Relaxed structures from a DFT study of atomic H adsorbed on Mo(110)

They can include metastable forms and reference structures, such as a clean host or a free molecule. Learned potentials proposed many of the starting structures, and made any amorphous part.

A slab (HMo64), relaxed in rev-vdW-DF2 with the first 32 atoms held:
65
Lattice="10.9074 0 0 -3.6358 10.2836 0 0 0 20" pbc="T T F"
Mo 0 0 6
Mo 2.727 0 6
Mo 5.454 0 6
Mo 8.181 0 6
Mo -0.909 2.571 6
Mo 1.818 2.571 6
Mo 4.545 2.571 6
Mo 7.272 2.571 6
Mo -1.818 5.142 6
Mo 0.909 5.142 6
Mo 3.636 5.142 6
Mo 6.363 5.142 6
Mo -2.727 7.713 6
Mo 0 7.713 6
Mo 2.727 7.713 6
Mo 5.454 7.713 6
Mo 0.909 1.285 8.226
Mo 3.636 1.285 8.226
Mo 6.363 1.285 8.226
Mo 9.089 1.285 8.226
Mo 0 3.856 8.226
Mo 2.727 3.856 8.226
Mo 5.454 3.856 8.226
Mo 8.181 3.856 8.226
Mo -0.909 6.427 8.226
Mo 1.818 6.427 8.226
Mo 4.545 6.427 8.226
Mo 7.272 6.427 8.226
Mo -1.818 8.998 8.226
Mo 0.909 8.998 8.226
Mo 3.636 8.998 8.226
Mo 6.363 8.998 8.226
Mo -0.001 0 10.461
Mo 5.452 0.001 10.464
Mo 8.18 0.002 10.462
Mo -0.908 2.568 10.462
Mo 1.819 2.57 10.461
Mo 4.548 2.571 10.463
Mo 7.273 2.567 10.46
Mo -1.816 5.141 10.467
Mo 0.912 5.142 10.461
Mo 3.636 5.143 10.461
Mo 6.362 5.145 10.466
Mo 0.005 7.713 10.46
Mo 2.725 7.713 10.462
Mo 5.449 7.716 10.458
Mo 8.178 7.712 10.466
Mo -0.908 10.281 10.463
Mo 0.917 1.279 12.603
Mo 3.638 1.284 12.599
Mo 6.372 1.291 12.6
Mo 9.091 1.295 12.603
Mo 0.033 3.833 12.595
Mo 8.207 3.844 12.617
Mo 2.736 3.851 12.603
Mo 5.442 3.866 12.595
Mo -0.888 6.406 12.616
Mo 1.81 6.423 12.604
Mo 4.543 6.428 12.6
Mo 7.239 6.45 12.608
Mo -1.831 9.007 12.595
Mo 0.907 8.988 12.599
Mo 3.631 9.002 12.597
Mo 6.361 8.999 12.6
H 8.529 5.538 13.712

A slab (HMo64), relaxed in rev-vdW-DF2 with the first 32 atoms held:
65
Lattice="10.9074 0 0 -3.6358 10.2836 0 0 0 20" pbc="T T F"
Mo 0 0 6
Mo 2.727 0 6
Mo 5.454 0 6
Mo 8.181 0 6
Mo -0.909 2.571 6
Mo 1.818 2.571 6
Mo 4.545 2.571 6
Mo 7.272 2.571 6
Mo -1.818 5.142 6
Mo 0.909 5.142 6
Mo 3.636 5.142 6
Mo 6.363 5.142 6
Mo -2.727 7.713 6
Mo 0 7.713 6
Mo 2.727 7.713 6
Mo 5.454 7.713 6
Mo 0.909 1.285 8.226
Mo 3.636 1.285 8.226
Mo 6.363 1.285 8.226
Mo 9.089 1.285 8.226
Mo 0 3.856 8.226
Mo 2.727 3.856 8.226
Mo 5.454 3.856 8.226
Mo 8.181 3.856 8.226
Mo -0.909 6.427 8.226
Mo 1.818 6.427 8.226
Mo 4.545 6.427 8.226
Mo 7.272 6.427 8.226
Mo -1.818 8.998 8.226
Mo 0.909 8.998 8.226
Mo 3.636 8.998 8.226
Mo 6.363 8.998 8.226
Mo 5.453 -0.001 10.46
Mo 8.177 0 10.461
Mo 10.905 0.001 10.467
Mo -0.91 2.574 10.461
Mo 1.816 2.576 10.46
Mo 4.542 2.571 10.463
Mo 7.27 2.572 10.461
Mo -1.817 5.142 10.461
Mo 0.909 5.141 10.462
Mo 3.637 5.141 10.464
Mo 6.362 5.144 10.463
Mo -2.724 7.713 10.466
Mo 0.005 7.709 10.459
Mo 2.728 7.713 10.462
Mo 5.448 7.713 10.46
Mo -0.908 10.281 10.466
Mo 0.881 1.299 12.616
Mo 3.648 1.276 12.596
Mo 6.352 1.292 12.603
Mo 9.057 1.308 12.594
Mo -0.002 3.847 12.604
Mo 2.717 3.851 12.599
Mo 5.45 3.859 12.6
Mo 8.171 3.864 12.602
Mo -0.907 6.426 12.6
Mo 1.823 6.423 12.597
Mo 4.546 6.437 12.6
Mo 7.284 6.419 12.595
Mo -1.786 8.976 12.608
Mo 0.909 8.998 12.601
Mo 3.642 9.003 12.603
Mo 6.34 9.02 12.617
H -3.076 9.889 13.711
